Relaxed structures: Ba in Pt

A learned potential found and relaxed each structure, and DFT relaxed its atoms further wherever its forces called for that.

Bulk Pt with one Ba atom (BaPt107), relaxed in r2SCAN:
108
Lattice="11.8194 0 0 0 11.8194 0 0 0 11.8194" pbc="T T T"
Ba 0.001 0.003 0.006
Pt 3.933 0.003 0.006
Pt 7.889 0.003 0.006
Pt 5.911 1.975 0.006
Pt 2.05 2.052 0.006
Pt 9.772 2.052 0.006
Pt 0.001 3.934 0.006
Pt 3.988 3.989 0.006
Pt 7.834 3.989 0.006
Pt 1.973 5.912 0.006
Pt 5.911 5.912 0.006
Pt 9.848 5.912 0.006
Pt 3.988 7.835 0.006
Pt 7.834 7.835 0.006
Pt 0.001 7.89 0.006
Pt 2.05 9.773 0.006
Pt 5.911 9.85 0.006
Pt 9.772 9.773 0.006
Pt 5.911 0.003 1.978
Pt 3.96 1.984 1.987
Pt 7.861 1.984 1.987
Pt 5.911 3.947 1.99
Pt 1.983 3.962 1.987
Pt 9.839 3.962 1.987
Pt 0.001 5.912 1.978
Pt 3.946 5.912 1.99
Pt 7.876 5.912 1.99
Pt 1.983 7.863 1.987
Pt 5.911 7.877 1.99
Pt 9.839 7.863 1.987
Pt 3.96 9.84 1.987
Pt 7.861 9.84 1.987
Pt 2.05 0.003 2.055
Pt 9.772 0.003 2.055
Pt 0.001 2.052 2.055
Pt 0.001 9.773 2.055
Pt 0.001 0.003 3.938
Pt 3.988 0.003 3.992
Pt 7.834 0.003 3.992
Pt 1.983 1.984 3.965
Pt 5.911 1.987 3.95
Pt 9.839 1.984 3.965
Pt 3.946 3.948 3.951
Pt 7.875 3.948 3.951
Pt 0.001 3.989 3.992
Pt 1.986 5.912 3.95
Pt 5.911 5.912 3.953
Pt 9.836 5.912 3.95
Pt 0.001 7.835 3.992
Pt 3.946 7.877 3.951
Pt 7.875 7.877 3.951
Pt 1.983 9.84 3.965
Pt 5.911 9.837 3.95
Pt 9.839 9.84 3.965
Pt 1.973 0.003 5.915
Pt 5.911 0.003 5.915
Pt 9.848 0.003 5.915
Pt 0.001 1.975 5.915
Pt 3.946 1.987 5.915
Pt 7.876 1.987 5.915
Pt 1.986 3.947 5.915
Pt 5.911 3.949 5.915
Pt 9.836 3.947 5.915
Pt 0.001 5.912 5.915
Pt 3.948 5.912 5.915
Pt 7.874 5.912 5.915
Pt 1.986 7.877 5.915
Pt 5.911 7.875 5.915
Pt 9.836 7.877 5.915
Pt 0.001 9.85 5.915
Pt 3.946 9.837 5.915
Pt 7.876 9.837 5.915
Pt 3.988 0.003 7.839
Pt 7.834 0.003 7.839
Pt 0.001 3.989 7.839
Pt 0.001 7.835 7.839
Pt 0.001 0.003 7.893
Pt 1.983 1.984 7.866
Pt 5.911 1.987 7.881
Pt 9.839 1.984 7.866
Pt 3.946 3.948 7.88
Pt 7.875 3.948 7.88
Pt 1.986 5.912 7.881
Pt 5.911 5.912 7.878
Pt 9.836 5.912 7.881
Pt 3.946 7.877 7.88
Pt 7.875 7.877 7.88
Pt 1.983 9.84 7.866
Pt 5.911 9.837 7.881
Pt 9.839 9.84 7.866
Pt 2.05 0.003 9.776
Pt 9.772 0.003 9.776
Pt 3.96 1.984 9.844
Pt 7.861 1.984 9.844
Pt 0.001 2.052 9.776
Pt 5.911 3.947 9.841
Pt 1.983 3.962 9.844
Pt 9.839 3.962 9.844
Pt 3.946 5.912 9.841
Pt 7.876 5.912 9.841
Pt 1.983 7.863 9.844
Pt 5.911 7.877 9.841
Pt 9.839 7.863 9.844
Pt 0.001 9.773 9.776
Pt 3.96 9.84 9.844
Pt 7.861 9.84 9.844
Pt 5.911 0.003 9.853
Pt 0.001 5.912 9.853

A periodic bicrystal of Pt with high-angle grain boundaries, with one Ba atom (BaPt87), relaxed in r2SCAN:
88
Lattice="7.8796 0 0 0 8.8097 0 1.9699 1.3214 20.1639" pbc="T T T"
Pt 2.453 3.447 0.243
Pt 6.391 3.434 0.156
Pt 0.536 7.857 0.166
Pt 4.368 7.857 0.17
Pt 6.391 0.844 1.018
Pt 0.541 5.211 1.035
Pt 4.364 5.211 1.034
Pt 2.452 0.87 1.162
Pt 6.391 7.028 1.837
Pt 0.578 2.625 2.03
Pt 4.324 2.625 2.035
Pt 2.452 7.116 1.952
Pt 6.393 4.39 2.723
Pt 0.453 8.79 2.878
Pt 4.45 8.793 2.885
Pt 2.448 4.396 2.972
Pt 6.395 1.774 3.487
Pt 0.425 6.185 3.5
Pt 4.475 6.18 3.494
Ba 2.44 1.674 4.716
Pt 4.698 3.768 4.723
Pt 8.08 3.775 4.731
Pt 6.393 7.986 4.738
Pt 2.45 7.495 4.774
Pt 6.395 1.759 5.96
Pt 4.475 6.154 6.002
Pt 8.307 6.151 6.012
Pt 2.453 4.386 6.488
Pt 4.443 8.769 6.574
Pt 8.334 8.767 6.581
Pt 6.384 4.371 6.746
Pt 4.316 2.621 7.386
Pt 8.463 2.628 7.388
Pt 2.453 7.072 7.56
Pt 6.384 6.994 7.667
Pt 2.45 0.865 8.247
Pt 6.383 0.83 8.417
Pt 4.387 5.176 8.477
Pt 8.387 5.183 8.479
Pt 2.447 3.431 9.225
Pt 6.387 3.431 9.318
Pt 4.392 7.854 9.298
Pt 8.383 7.858 9.292
Pt 4.393 1.676 10.091
Pt 8.381 1.676 10.075
Pt 6.387 6.045 10.234
Pt 2.444 6.063 10.2
Pt 2.446 8.719 11.003
Pt 6.388 8.704 11.008
Pt 4.388 4.286 11.071
Pt 8.379 4.281 11.079
Pt 2.417 2.516 11.855
Pt 6.417 2.521 11.855
Pt 4.407 6.922 11.926
Pt 8.365 6.935 11.921
Pt 4.415 9.532 12.747
Pt 6.425 5.099 12.843
Pt 8.359 9.565 12.752
Pt 2.406 5.088 12.855
Pt 4.419 3.409 13.626
Pt 2.411 7.776 13.722
Pt 6.422 7.771 13.714
Pt 8.352 3.438 13.907
Pt 2.397 1.662 14.386
Pt 6.429 1.65 14.377
Pt 4.408 5.987 14.435
Pt 8.36 6.07 14.505
Pt 4.42 8.517 15.399
Pt 8.357 8.831 15.513
Pt 2.439 4.644 15.818
Pt 6.395 4.622 15.783
Pt 4.418 2.265 15.941
Pt 1.989 2.088 16.892
Pt 6.851 2.083 16.889
Pt 4.426 6.421 16.936
Pt 8.367 6.632 16.955
Pt 2.527 8.33 17.478
Pt 6.321 8.324 17.478
Pt 8.354 4.075 17.633
Pt 4.425 3.936 17.847
Pt 4.425 1.238 18.48
Pt 2.458 5.661 18.603
Pt 6.389 5.663 18.601
Pt 8.36 9.823 18.691
Pt 4.423 7.45 19.43
Pt 2.444 2.976 19.462
Pt 6.4 2.976 19.465
Pt 8.364 7.336 19.495

A periodic bicrystal of Pt with high-angle grain boundaries, with one Ba atom (BaPt95), relaxed in r2SCAN:
96
Lattice="8.3576 0 0 0 8.3576 0 0 -0.8358 21.7002" pbc="T T T"
Pt 0.687 1.154 0.288
Pt 3.476 1.154 0.288
Pt 6.26 1.141 0.358
Pt 4.897 3.493 0.921
Pt 7.623 3.493 0.921
Pt 2.081 3.462 1.056
Pt 6.26 5.842 1.542
Pt 0.712 5.768 1.641
Pt 3.451 5.768 1.641
Pt 2.081 8.082 2.14
Pt 4.887 8.091 2.26
Pt 7.633 8.091 2.26
Pt 0.493 2.112 2.837
Pt 3.67 2.112 2.837
Pt 6.26 1.991 3.103
Pt 4.911 4.438 3.511
Pt 7.609 4.438 3.511
Pt 6.26 6.717 4.191
Pt 0.634 6.865 4.199
Pt 3.529 6.865 4.199
Pt 2.081 0.874 4.431
Ba 2.081 4.124 4.517
Pt 4.782 2.532 5.353
Pt 7.738 2.532 5.353
Pt 6.26 0.231 6.036
Pt 0.517 0.225 6.272
Pt 3.646 0.225 6.272
Pt 4.872 6.148 6.5
Pt 7.648 6.148 6.5
Pt 2.081 6.371 6.624
Pt 6.26 3.956 7.148
Pt 0.692 3.963 7.273
Pt 3.47 3.963 7.273
Pt 2.081 1.714 7.981
Pt 4.888 1.735 8.036
Pt 7.632 1.735 8.036
Pt 6.26 7.726 8.613
Pt 0.678 7.704 8.727
Pt 3.485 7.704 8.727
Pt 2.081 5.368 9.218
Pt 4.887 5.395 9.185
Pt 7.632 5.395 9.185
Pt 6.26 3.12 9.933
Pt 0.696 3.09 9.956
Pt 3.466 3.09 9.956
Pt 4.87 0.802 10.633
Pt 7.65 0.802 10.633
Pt 2.081 0.787 10.657
Pt 0.689 6.782 11.223
Pt 3.474 6.782 11.223
Pt 6.26 6.809 11.171
Pt 4.868 4.49 11.847
Pt 7.651 4.49 11.847
Pt 2.081 4.475 11.87
Pt 0.686 2.197 12.61
Pt 3.476 2.197 12.61
Pt 6.26 2.209 12.594
Pt 2.081 -0.141 13.18
Pt 4.873 -0.137 13.162
Pt 7.647 -0.137 13.162
Pt 0.688 5.856 13.792
Pt 3.475 5.856 13.792
Pt 6.26 5.866 13.771
Pt 2.081 3.547 14.575
Pt 4.868 3.553 14.563
Pt 7.652 3.553 14.563
Pt 0.686 1.296 15.228
Pt 3.476 1.296 15.228
Pt 6.26 1.295 15.221
Pt 2.081 7.308 15.723
Pt 4.869 7.307 15.727
Pt 7.651 7.307 15.727
Pt 0.69 5.022 16.369
Pt 3.472 5.022 16.369
Pt 6.26 5.021 16.354
Pt 2.081 0.821 17.52
Pt 4.865 0.832 17.518
Pt 7.655 0.832 17.518
Pt 0.686 3.127 18.141
Pt 3.476 3.127 18.141
Pt 6.26 3.13 18.127
Pt 2.081 5.435 18.69
Pt 4.865 5.482 18.65
Pt 7.655 5.482 18.65
Pt 0.696 -0.637 19.313
Pt 3.466 -0.637 19.313
Pt 6.26 -0.619 19.304
Pt 2.081 1.697 20.075
Pt 4.875 1.689 20.079
Pt 7.645 1.689 20.079
Pt 0.697 4.043 20.743
Pt 3.465 4.043 20.743
Pt 6.26 4.073 20.681
Pt 2.081 6.35 21.31
Pt 4.865 6.385 21.263
Pt 7.655 6.385 21.263

A periodic bicrystal of Pt with high-angle grain boundaries, with one Ba atom (BaPt95), relaxed in r2SCAN:
96
Lattice="8.3576 0 0 0 8.3576 0 0 -0.8358 21.7002" pbc="T T T"
Pt 0.688 1.125 0.521
Pt 3.45 1.089 0.581
Pt 6.284 1.089 0.581
Pt 2.092 3.478 1.066
Pt 7.642 3.478 1.066
Pt 4.867 3.554 1.214
Pt 0.688 5.828 1.653
Pt 3.469 5.86 1.669
Pt 6.264 5.86 1.669
Pt 2.073 8.111 2.479
Pt 4.867 8.112 2.492
Pt 7.661 8.111 2.479
Pt 0.688 2.03 3.107
Pt 3.468 2.015 3.144
Pt 6.266 2.015 3.144
Pt 2.084 4.375 3.618
Pt 7.65 4.375 3.618
Pt 4.867 4.392 3.71
Pt 0.688 6.641 4.254
Pt 3.467 6.669 4.265
Pt 6.267 6.669 4.265
Pt 4.867 2.439 5.423
Pt 2.073 2.475 5.4
Pt 7.661 2.475 5.4
Pt 0.688 0.172 6.021
Pt 3.472 0.164 6.055
Pt 6.262 0.164 6.055
Pt 2.082 6.174 6.543
Pt 4.867 6.159 6.546
Pt 7.652 6.174 6.543
Pt 0.688 3.922 7.192
Pt 3.473 3.907 7.203
Pt 6.261 3.907 7.203
Pt 2.083 1.597 7.958
Pt 4.867 1.579 7.991
Pt 7.651 1.597 7.958
Pt 0.688 7.586 8.567
Pt 3.483 7.572 8.607
Pt 6.251 7.572 8.607
Pt 2.087 5.244 9.153
Pt 4.867 5.222 9.17
Pt 7.647 5.244 9.153
Pt 3.476 2.939 9.904
Pt 6.258 2.939 9.904
Pt 0.688 2.972 9.865
Pt 2.09 0.625 10.509
Pt 7.644 0.625 10.509
Pt 4.867 0.609 10.592
Pt 0.688 6.622 11.079
Pt 3.488 6.611 11.138
Pt 6.246 6.611 11.138
Pt 2.093 4.319 11.808
Pt 4.867 4.289 11.828
Pt 7.641 4.319 11.808
Pt 0.688 2.041 12.408
Pt 3.483 2.004 12.545
Pt 6.251 2.004 12.545
Pt 2.113 -0.345 13.017
Pt 7.621 -0.345 13.017
Pt 4.867 -0.326 13.179
Pt 0.688 5.726 13.672
Pt 3.491 5.682 13.741
Pt 6.243 5.682 13.741
Pt 2.083 3.394 14.496
Pt 7.651 3.394 14.496
Pt 4.867 3.374 14.551
Pt 0.688 1.011 14.849
Pt 3.458 1.141 15.203
Pt 6.276 1.141 15.203
Pt 2.126 7.26 15.588
Pt 7.608 7.26 15.588
Pt 4.867 7.243 15.746
Pt 0.688 5.102 16.282
Pt 3.466 4.856 16.353
Pt 6.268 4.856 16.353
Pt 0.688 2.607 16.783
Pt 2.174 0.692 17.636
Pt 7.56 0.692 17.636
Ba 4.867 2.349 17.723
Pt 2.149 6.377 18.113
Pt 7.585 6.377 18.113
Pt 4.867 6.18 18.206
Pt 2.169 3.864 18.506
Pt 7.565 3.864 18.506
Pt 0.688 -0.406 19.629
Pt 3.536 -0.397 19.634
Pt 6.198 -0.397 19.634
Pt 2.116 1.826 20.205
Pt 7.618 1.826 20.205
Pt 4.867 1.771 20.529
Pt 3.513 4.109 20.732
Pt 6.221 4.109 20.732
Pt 0.688 4.065 20.757
Pt 2.066 6.335 21.357
Pt 7.668 6.335 21.357
Pt 4.867 6.353 21.364

A periodic bicrystal of Pt with high-angle grain boundaries, with one Ba atom (BaPt99), relaxed in r2SCAN:
100
Lattice="8.3576 -2.7859 0 2.7859 8.3576 0 0 0 20.2547" pbc="T T T"
Pt 5.576 2.803 0.001
Pt 4.183 -1.376 1.883
Pt 4.135 1.437 1.899
Pt 6.942 1.362 1.899
Pt 9.755 1.41 1.883
Pt 4.21 4.244 1.899
Pt 7.017 4.169 1.899
Pt 7.011 -1.409 1.97
Pt 1.364 1.367 1.97
Pt 9.787 4.238 1.97
Pt 4.14 7.014 1.97
Pt 5.574 -0.173 3.897
Pt 2.865 0.131 3.907
Pt 8.248 0.092 3.907
Pt 2.6 2.805 3.897
Pt 8.552 2.801 3.897
Pt 2.904 5.514 3.907
Pt 8.287 5.475 3.907
Pt 5.578 5.779 3.897
Ba 5.576 2.803 4.203
Pt 8.362 -2.769 4.254
Pt 4.183 -1.376 5.951
Pt 9.755 1.41 5.951
Pt 8.047 -0.865 6.283
Pt 1.908 0.331 6.283
Pt 9.244 5.274 6.283
Pt 3.104 6.471 6.283
Pt 5.875 0.786 6.35
Pt 3.559 2.503 6.35
Pt 7.593 3.102 6.35
Pt 5.276 4.82 6.35
Pt 6.11 -1.119 8.25
Pt 3.873 0.529 8.198
Pt 7.849 1.1 8.198
Pt 1.654 2.268 8.25
Pt 5.576 2.803 8.222
Pt 9.498 3.337 8.25
Pt 3.302 4.506 8.198
Pt 7.279 5.076 8.198
Pt 5.041 6.725 8.25
Pt 8.362 -2.769 8.271
Pt 4.183 -1.376 10.183
Pt 8.086 -0.806 10.19
Pt 1.967 0.293 10.19
Pt 5.83 0.848 10.156
Pt 9.755 1.41 10.183
Pt 3.621 2.549 10.156
Pt 7.53 3.057 10.156
Pt 5.322 4.757 10.156
Pt 9.184 5.313 10.19
Pt 3.066 6.411 10.19
Pt 8.362 -2.769 12.076
Pt 6.091 -1.07 12.136
Pt 3.88 0.537 12.14
Pt 7.841 1.107 12.14
Pt 1.703 2.288 12.136
Pt 5.576 2.803 12.053
Pt 9.449 3.318 12.136
Pt 3.311 4.498 12.14
Pt 7.271 5.068 12.14
Pt 5.061 6.676 12.136
Pt 8.03 -0.861 14.028
Pt 1.912 0.348 14.028
Pt 5.898 0.9 14.025
Pt 3.673 2.48 14.025
Pt 7.479 3.125 14.025
Pt 5.253 4.706 14.025
Pt 9.24 5.257 14.028
Pt 3.121 6.467 14.028
Pt 4.183 -1.376 14.36
Pt 9.755 1.41 14.36
Pt 8.362 -2.769 16.028
Pt 5.576 2.803 16.043
Pt 2.857 0.022 16.372
Pt 5.587 -0.039 16.372
Pt 8.356 0.084 16.372
Pt 2.734 2.792 16.372
Pt 8.418 2.814 16.372
Pt 2.795 5.522 16.372
Pt 5.565 5.645 16.372
Pt 8.295 5.583 16.372
Pt 7.029 -1.372 18.247
Pt 1.401 1.35 18.247
Pt 9.751 4.256 18.247
Pt 4.123 6.978 18.247
Pt 4.183 -1.376 18.33
Pt 6.914 1.414 18.27
Pt 9.755 1.41 18.33
Pt 4.187 1.464 18.27
Pt 6.965 4.141 18.27
Pt 4.237 4.192 18.27
Pt 8.362 -2.769 20.234
Pt 2.744 -0.006 20.208
Pt 5.561 0.022 20.224
Pt 8.384 -0.029 20.208
Pt 2.795 2.818 20.224
Pt 8.357 2.788 20.224
Pt 2.767 5.634 20.208
Pt 5.591 5.584 20.224
Pt 8.407 5.611 20.208

A periodic bicrystal of Pt with high-angle grain boundaries, with one Ba atom (BaPt99), relaxed in r2SCAN:
100
Lattice="8.3576 -2.7859 0 2.7859 8.3576 0 0 0 20.2547" pbc="T T T"
Pt 5.46 -0.046 0.045
Pt 9.695 1.334 1.746
Pt 6.983 1.462 1.715
Pt 9.611 4.112 1.74
Pt 4.06 4.214 1.695
Pt 1.246 1.367 1.942
Pt 4.22 1.416 1.928
Pt 6.845 4.292 1.972
Pt 3.859 7.037 2.004
Pt 6.518 7.075 2.021
Ba 6.385 -1.513 3.018
Pt 2.727 2.665 3.749
Pt 8.488 2.862 3.712
Pt 2.71 5.442 3.837
Pt 8.528 0.23 3.92
Pt 6.199 1.663 4.126
Pt 4.973 3.887 4.057
Pt 0.477 0.137 4.265
Pt 5.182 6.59 4.335
Pt 3.905 0.385 4.378
Pt 7.299 4.992 4.523
Pt 1.56 4.139 5.999
Pt 8.154 -0.904 6.224
Pt 3.789 2.466 6.207
Pt 7.636 2.942 6.245
Pt 9.353 5.278 6.183
Pt 3.161 6.46 6.209
Pt 4.34 -1.439 6.322
Pt 2.096 0.276 6.359
Pt 5.942 0.683 6.414
Pt 5.393 4.738 6.453
Pt 9.58 3.281 8.142
Pt 3.376 4.422 8.147
Pt 0.083 -0.027 8.224
Pt 7.957 1.057 8.16
Pt 1.782 2.225 8.179
Pt 7.404 4.958 8.238
Pt 6.242 -1.17 8.276
Pt 3.968 0.52 8.274
Pt 5.674 2.745 8.256
Pt 5.076 6.641 8.294
Pt 1.476 4.135 10.135
Pt 8.176 -0.855 10.165
Pt 2.016 0.243 10.18
Pt 5.93 0.803 10.164
Pt 3.683 2.489 10.17
Pt 7.632 3.001 10.154
Pt 5.372 4.688 10.153
Pt 9.28 5.245 10.172
Pt 3.105 6.35 10.162
Pt 7.044 6.917 10.178
Pt 5.63 2.75 12.043
Pt 6.151 -1.121 12.117
Pt 3.936 0.478 12.124
Pt 7.904 1.056 12.121
Pt 1.753 2.24 12.121
Pt 9.517 3.252 12.126
Pt 3.357 4.438 12.123
Pt 7.336 5.016 12.111
Pt 5.105 6.615 12.101
Pt 2.836 8.318 12.058
Pt 8.076 -0.923 14.003
Pt 1.941 0.298 13.987
Pt 5.953 0.847 14.011
Pt 3.712 2.419 14.011
Pt 7.509 3.089 13.99
Pt 5.297 4.648 13.99
Pt 9.277 5.21 14.01
Pt 3.174 6.42 14.009
Pt 1.4 4.145 14.333
Pt 6.982 6.944 14.297
Pt 5.559 2.761 16.013
Pt 11.127 5.549 16.017
Pt 5.516 -0.071 16.346
Pt 2.809 0.001 16.343
Pt 8.271 0.041 16.347
Pt 2.67 2.749 16.317
Pt 8.404 2.775 16.334
Pt 2.758 5.486 16.331
Pt 5.524 5.649 16.311
Pt 8.259 5.569 16.321
Pt 1.276 1.318 18.22
Pt 4.106 1.427 18.219
Pt 6.835 1.37 18.236
Pt 9.703 1.358 18.249
Pt 6.894 4.13 18.159
Pt 4.193 4.159 18.199
Pt 9.707 4.25 18.206
Pt 4.085 6.969 18.203
Pt 6.891 -1.404 18.268
Pt 6.895 6.975 18.325
Pt 2.699 2.719 20.131
Pt 8.277 2.801 20.052
Pt 2.732 5.587 20.073
Pt 8.242 -0.069 20.172
Pt 2.619 0.016 20.213
Pt 5.509 2.799 20.152
Pt 5.511 5.607 20.194
Pt 8.248 5.615 20.242
Pt 10.985 5.6 20.251

A periodic bicrystal of Pt with high-angle grain boundaries, with one Ba atom (BaPt99), relaxed in r2SCAN:
100
Lattice="8.3576 -2.7859 0 2.7859 8.3576 0 0 0 20.2547" pbc="T T T"
Pt 8.328 5.627 0.019
Pt 4.067 -1.221 1.796
Pt 1.454 1.451 1.919
Pt 9.721 1.453 1.916
Pt 6.833 4.086 1.929
Pt 4.111 7.012 1.934
Pt 7.036 -1.356 1.982
Pt 6.907 1.386 1.957
Pt 4.203 1.55 1.974
Pt 4.168 4.25 1.989
Pt 9.685 4.273 1.957
Pt 8.032 5.689 3.567
Pt 5.594 -0.021 3.881
Pt 2.931 0.133 3.89
Pt 8.36 0.084 3.921
Pt 8.309 2.819 3.879
Pt 2.752 2.887 3.914
Pt 2.692 5.674 3.861
Pt 0.272 0.133 4.004
Pt 5.403 5.71 3.952
Pt 5.56 2.77 4.261
Pt 3.999 -1.306 5.933
Pt 1.495 4.316 5.896
Ba 9.26 5.22 5.881
Pt 1.873 0.437 6.245
Pt 3.416 6.403 6.235
Pt 5.829 0.726 6.318
Pt 3.688 2.484 6.292
Pt 7.452 2.839 6.349
Pt 5.449 4.599 6.291
Pt 8.174 -0.662 6.376
Pt 6.129 -1.144 8.227
Pt 0.068 -0.02 8.244
Pt 3.887 0.49 8.214
Pt 1.757 2.27 8.248
Pt 9.515 3.265 8.163
Pt 3.361 4.473 8.185
Pt 7.321 4.981 8.232
Pt 5.129 6.623 8.218
Pt 7.84 1.076 8.328
Pt 5.573 2.745 8.305
Pt 9.235 5.272 10.136
Pt 8.14 -0.864 10.189
Pt 2.024 0.231 10.207
Pt 5.839 0.813 10.234
Pt 3.636 2.506 10.2
Pt 7.559 3.031 10.195
Pt 1.444 4.155 10.22
Pt 5.306 4.72 10.216
Pt 3.087 6.378 10.156
Pt 7.009 6.924 10.182
Pt 5.585 2.788 12.099
Pt 9.47 3.301 12.147
Pt 7.307 5.039 12.142
Pt 2.813 8.328 12.066
Pt 6.127 -1.121 12.151
Pt 3.912 0.484 12.174
Pt 7.868 1.071 12.15
Pt 1.73 2.244 12.165
Pt 3.305 4.482 12.181
Pt 5.086 6.637 12.157
Pt 8.058 -0.895 14.039
Pt 1.926 0.318 14.037
Pt 5.931 0.875 14.036
Pt 7.492 3.112 14.039
Pt 5.265 4.688 14.044
Pt 9.254 5.24 14.049
Pt 3.687 2.448 14.056
Pt 3.136 6.459 14.053
Pt 4.19 -1.396 14.383
Pt 1.396 4.185 14.367
Pt 8.349 -2.772 16.058
Pt 5.573 2.804 16.051
Pt 2.829 0.028 16.393
Pt 5.557 -0.042 16.384
Pt 8.32 0.103 16.37
Pt 2.697 2.807 16.376
Pt 8.414 2.835 16.39
Pt 2.772 5.533 16.389
Pt 8.282 5.585 16.391
Pt 5.539 5.659 16.388
Pt 6.995 -1.367 18.268
Pt 1.362 1.384 18.26
Pt 6.895 1.423 18.263
Pt 9.723 1.435 18.339
Pt 4.161 1.489 18.252
Pt 4.202 4.215 18.271
Pt 6.932 4.166 18.284
Pt 9.714 4.271 18.293
Pt 4.091 7.002 18.275
Pt 4.154 -1.361 18.358
Pt 8.324 -2.735 20.25
Pt 8.355 0.022 20.235
Pt 2.733 0.076 20.196
Pt 5.562 0.058 20.222
Pt 5.532 2.808 20.219
Pt 8.301 2.809 20.244
Pt 2.784 2.867 20.228
Pt 2.731 5.64 20.24
Pt 5.529 5.59 20.245
